Relaxed surfaces of Hg2GeSiP4 (I-4)

Miller indices refer to the conventional cell with roughly a = 5.7 Å, c = 10.8 Å. A slab's termination, or an adsorbate's site, needn't be the most stable one. Unless it was free, the lattice is the bulk crystal's, which may come from another functional.

A (101) slab (6 Ge, 12 Hg, 24 P and 6 Si atoms), relaxed in r2SCAN with the first 20 atoms held:
48
Lattice="6.7133 0 0 1.8883 10.3095 0 0 0 28.5539" pbc="T T F"
P 6.219 4.718 11.425
P 3.806 9.873 11.425
Hg 5.245 2.455 12.1
Hg 2.832 7.609 12.1
P 2.883 2.959 12.932
P 7.184 8.114 12.932
Ge 1.888 0.884 13.357
Ge 6.189 6.038 13.357
P 6.37 1.174 14.002
P 3.958 6.329 14.002
Si 2.832 4.468 14.614
Si 7.133 9.622 14.614
P 7.395 4.993 15.069
P 4.983 10.148 15.069
Hg 6.189 2.897 15.872
Hg 3.777 8.051 15.872
P 3.806 3.589 16.454
P 8.107 8.744 16.454
Hg 2.832 1.326 17.129
Hg 7.133 6.48 17.129
P 5.001 4.281 7.733
P 2.589 9.442 7.737
Hg 7.254 3.45 7.868
Hg 4.845 8.615 7.869
Ge 4.367 1.91 8.024
Ge 1.959 7.08 8.044
P 2.233 2.236 9.075
P 6.532 7.391 9.073
Si 0.902 0.445 9.592
Si 5.207 5.592 9.586
P 5.495 1.073 10
P 3.087 6.223 10.001
Hg 1.95 4.137 10.867
Hg 6.258 9.296 10.868
P 4.758 6.935 17.762
P 0.402 1.895 18.026
Ge 3.835 4.931 18.368
Ge 8.154 10.043 18.478
P 1.642 5.238 18.987
P 5.841 10.093 19.105
Si 4.679 8.13 19.611
Si 7.18 3.469 19.713
P 5.124 4.453 20.306
P 2.686 9.066 20.264
Hg 2.922 1.409 20.623
Hg 7.764 7.23 20.585
P 5.428 6.548 21.168
P 1.381 2.918 21.649

A (110) slab (6 Ge, 12 Hg, 24 P and 6 Si atoms), relaxed in r2SCAN:
48
Lattice="8.0488 0 0 0 10.7466 0 0 0 26.2132" pbc="T T F"
Ge 7.568 5.713 6.918
P 1.171 7.192 6.982
P 6.883 2.413 7.174
Hg 7.872 0.311 7.857
P 3.693 9.35 8.441
P 7.945 3.871 8.553
Si 2.043 7.9 8.883
P 4.328 4.115 9.033
Hg 5.702 8.199 9.229
Si 6.096 2.752 9.263
P 0.127 9.148 9.306
Hg 2.109 2.992 9.41
Hg 3.936 10.469 10.686
P 2.212 6.631 10.787
P 6.086 1.229 10.928
Ge 4.055 5.201 11.072
Ge 8.022 10.635 11.14
P 5.933 6.607 11.218
P 1.899 1.232 11.259
Hg 0.122 5.454 11.305
Hg 2.151 7.897 13.033
P 7.928 9.166 12.973
Hg 5.89 2.524 13.116
Si 2.017 2.555 13.085
P 3.792 3.955 13.063
Si 6.024 7.928 13.064
P 4.249 9.328 13.086
P 0.113 3.792 13.176
Hg 7.921 0.081 14.842
P 2.109 1.234 14.931
P 6.142 6.606 14.891
Ge 0.019 5.262 15.008
Ge 3.987 10.574 15.076
P 1.955 6.603 15.22
P 5.831 1.258 15.362
Hg 4.106 5.095 15.463
Hg 5.933 8.367 16.739
P 7.913 3.776 16.843
Hg 2.336 2.827 16.922
Si 1.946 8.125 16.885
P 3.714 9.489 17.116
Si 5.999 2.525 17.267
P 0.098 9.245 17.596
P 4.348 3.975 17.708
Hg 0.167 5.687 18.29
P 1.158 7.788 18.974
Ge 0.48 0.342 19.228
P 6.875 1.819 19.166

A (101) slab (3 Ge, 6 Hg, 12 P and 3 Si atoms), relaxed in r2SCAN with the first 8 atoms held:
24
Lattice="5.6914 0 0 -2.8457 6.0803 0 0 0 28.3959" pbc="T T F"
P -1.458 3.866 12.1
Ge 0 2.085 12.524
P 4.483 0.187 13.169
Si 2.846 4.459 13.782
P 1.458 2.734 14.236
Hg 2.846 0.753 15.039
P -1.637 4.969 15.622
Hg 0 3.127 16.296
P 1.454 0.56 7.133
P -1.211 2.821 7.894
Ge -0.33 4.928 8.111
Si 0.053 1.123 8.714
P 1.565 5.421 9.286
Hg 2.889 3.328 9.782
P 1.221 1.59 10.616
Hg -0.022 5.802 11.248
P 4.223 1.211 17.17
Ge 2.855 5.52 17.535
P 1.674 3.601 18.256
Si 2.92 1.821 18.903
P 1.575 0.005 19.26
Hg -0.218 3.829 19.845
Hg -0.202 0.841 20.653
P 3.69 2.395 20.964

A (211) slab (5 Ge, 10 Hg, 20 P and 5 Si atoms), relaxed in r2SCAN with the first 15 atoms held:
40
Lattice="6.7133 0 0 -0.5242 10.4679 0 0 0 26.0504" pbc="T T F"
Hg 4.301 1.426 10.785
P 1.918 2.313 10.963
Si 2.832 8.147 11.404
P 0.682 8.826 11.55
Ge 1.888 4.4 12.023
P 6.37 4.964 12.45
Hg 0.944 0.653 12.643
P 5.296 1.495 13.131
Hg 6.189 7.373 13.262
P 3.806 8.261 13.44
Si 5.245 3.626 13.881
P 3.095 4.306 14.027
Ge 3.777 10.347 14.5
P 2.07 0.444 14.926
Hg 2.832 6.6 15.119
Ge 4.397 3.787 7.231
P 2.065 3.478 7.376
P 0.695 0.191 7.952
P 6.027 6.976 8.206
Hg 1.39 5.694 8.325
Hg 2.414 9.931 8.404
Si 0.925 2.282 8.907
P 5.459 2.862 9.097
Ge -0.424 8.871 9.456
Hg 5.3 5.338 10.057
P 4.088 9.461 10.071
P 2.86 6.024 10.62
P 0.489 7.46 15.433
Hg 1.967 2.802 15.802
P 6.318 3.789 15.917
Si 0.416 9.448 16.407
P 5.566 0.018 16.548
Ge 6.273 5.943 16.863
Hg 4.692 2.682 17.394
P 4.147 6.651 17.394
Hg 3.394 9.168 17.787
Si 2.662 5.275 18.152
P 2.534 3.133 18.462
P 1.096 8.776 18.568
P 0.868 6.512 18.78

A (103) slab (8 Ge, 16 Hg, 32 P and 8 Si atoms), relaxed in r2SCAN with the first 22 atoms held:
64
Lattice="10.481 0 0 3.0905 10.9551 0 0 0 26.2667" pbc="T T F"
P 4.119 0.539 11.193
P 5.664 6.016 11.193
Hg 7.055 3.923 11.618
Hg 8.6 9.401 11.618
P 9.47 4.684 11.909
P 11.015 10.161 11.909
Si 10.75 2.881 12.375
Si 12.295 8.358 12.375
P 2.4 3.536 12.746
P 3.945 9.013 12.746
Ge 3.964 1.838 13.133
Ge 5.509 7.316 13.133
P 6.05 2.765 13.653
P 7.595 8.243 13.653
Hg 7.659 0.796 13.891
Hg 9.205 6.274 13.891
P 9.964 1.847 14.225
P 11.509 7.324 14.225
Hg 2.419 5.231 14.649
Hg 3.964 10.709 14.649
P 3.289 0.514 14.941
P 4.834 5.992 14.941
P 4.727 0.335 7.635
P 5.674 5.207 7.801
P 10.375 5.031 7.923
Ge 5.556 10.931 7.935
Hg 7.977 4.335 8.033
P 11.848 10.421 7.986
Hg 9.516 9.546 8.267
P 4.13 3.764 8.603
P 5.151 8.715 8.674
Hg 2.636 8.524 8.901
Hg 11.038 2.972 8.955
Si 5.009 1.749 9.338
Si 6.362 6.889 9.287
P 7.159 2.283 9.694
P 8.492 7.676 9.661
Ge 8.573 0.489 10.037
Ge 10.114 6.032 10.038
P 12.233 6.893 10.646
P 10.702 1.321 10.718
Hg 3.338 4.844 10.701
Hg 4.998 10.269 10.765
Si 7.604 9.617 15.4
Si 6.01 4.189 15.465
P 9.791 10.214 15.747
P 8.19 4.858 15.834
Ge 9.748 3.154 16.144
Ge 11.444 8.568 16.189
P 1.475 3.749 16.552
P 3.1 9.431 16.725
Hg 3.446 2.029 16.951
Hg 4.804 7.459 17.092
P 6.982 8.68 17.344
Hg 8.739 6.788 17.372
Hg 7.362 0.825 17.463
P 5.187 3.695 17.582
Si 2 5.531 17.645
Si 0.313 0.275 17.92
P 11.111 7.24 18.114
P 9.363 1.986 18.205
P 4.06 5.433 18.465
Ge 7.262 10.629 18.737
P 2.137 0.759 19.008

A (121) slab (5 Ge, 10 Hg, 20 P and 5 Si atoms), relaxed in r2SCAN with the first 15 atoms held:
40
Lattice="6.7133 0 0 0.5242 10.4679 0 0 0 26.2839" pbc="T T F"
P 5.718 1.714 10.91
Hg 3.357 0.774 11.164
P 4.795 5.272 11.28
Hg 2.412 4.521 11.784
P 3.619 8.85 12.023
Si 1.468 8.268 12.403
P 2.231 2.247 12.921
Ge 6.713 1.547 13.022
P 1.418 6.234 13.387
Hg 5.769 5.294 13.641
P 0.494 9.793 13.756
Hg 4.825 9.041 14.26
P 5.507 2.903 14.5
Si 3.357 2.321 14.88
P 4.644 6.768 15.398
P 5.217 0.931 7.324
Ge 2.213 2.885 7.71
P 4.685 3.052 7.895
P 4.151 7.83 8.294
Si 4.172 10.115 8.256
Hg 1.992 6.615 8.903
P 2.038 0.873 8.986
Hg 7.022 10.293 9.253
P 1.259 4.286 9.482
Si 5.775 3.699 9.864
P 7.084 8.128 10.44
Ge 4.843 7.482 10.521
Ge 2.416 6.053 15.44
P 3.299 0.305 15.935
Hg 1.342 10.06 16.116
P 2.21 3.806 16.172
P 1.122 7.438 16.815
Hg 6.507 3.073 16.9
Si 5.775 6.724 17.414
Ge 5.377 10.372 17.608
Hg 3.816 4.239 17.92
P 6.737 0.887 18.195
Hg 2.868 7.873 18.395
P 5.954 4.924 18.722
P 5.167 8.417 18.871

A (100) slab (8 Ge, 16 Hg, 32 P and 8 Si atoms), relaxed in r2SCAN with the first 24 atoms held:
64
Lattice="10.7466 0 0 0 11.3827 0 0 0 25.5933" pbc="T T F"
Si 2.687 0 11.374
Hg 8.06 0 11.374
Ge 0 2.846 11.374
Hg 5.373 2.846 11.374
Si 2.687 5.691 11.374
Hg 8.06 5.691 11.374
Ge 0 8.537 11.374
Hg 5.373 8.537 11.374
P 1.375 1.388 12.583
P 1.375 7.079 12.583
P 9.371 4.054 12.832
P 3.998 4.483 12.761
P 9.371 9.746 12.832
P 3.998 10.174 12.761
P 6.748 1.458 13.011
P 6.748 7.149 13.011
Hg 0 0 14.219
Ge 5.373 0 14.219
Hg 2.687 2.846 14.219
Si 8.06 2.846 14.219
Hg 0 5.691 14.219
Ge 5.373 5.691 14.219
Hg 2.687 8.537 14.219
Si 8.06 8.537 14.219
Hg 4.073 8.447 6.783
P 4.751 3.688 7.046
P 8.537 4.955 7.069
P 6.263 2.033 7.257
P 7.029 6.647 7.413
Ge 5.084 11.296 8.153
Si 7.791 3.214 8.423
Ge 5.312 5.448 8.637
Hg 10.388 5.244 8.654
Hg 3.087 3.03 8.776
Si 7.689 8.159 8.968
Hg 0.045 0.118 9.35
P 6.751 10.028 9.558
P 9.189 1.869 9.782
P 3.842 6.903 9.823
P 9.473 7.337 9.913
P 4.071 1.063 10.02
P 6.707 4.28 9.999
P 1.379 4.281 10.117
P 1.581 9.798 10.103
P 6.954 4.43 15.491
P 6.753 9.948 15.476
P 9.444 1.783 15.574
P 1.334 9.948 15.594
P 4.1 6.892 15.68
P 3.816 0.976 15.811
P 9.215 7.325 15.77
P 1.378 4.2 16.035
Hg 5.418 2.728 16.243
Si 2.315 6.07 16.626
Hg 8.46 11.198 16.817
Hg 5.015 8.984 16.939
Ge 10.685 8.78 16.957
Si 2.418 11.015 17.17
Ge 10.458 2.933 17.44
P 1.655 7.581 18.181
P 0.889 0.812 18.337
P 3.163 9.273 18.524
P 10.124 10.54 18.547
Hg 9.446 5.781 18.81
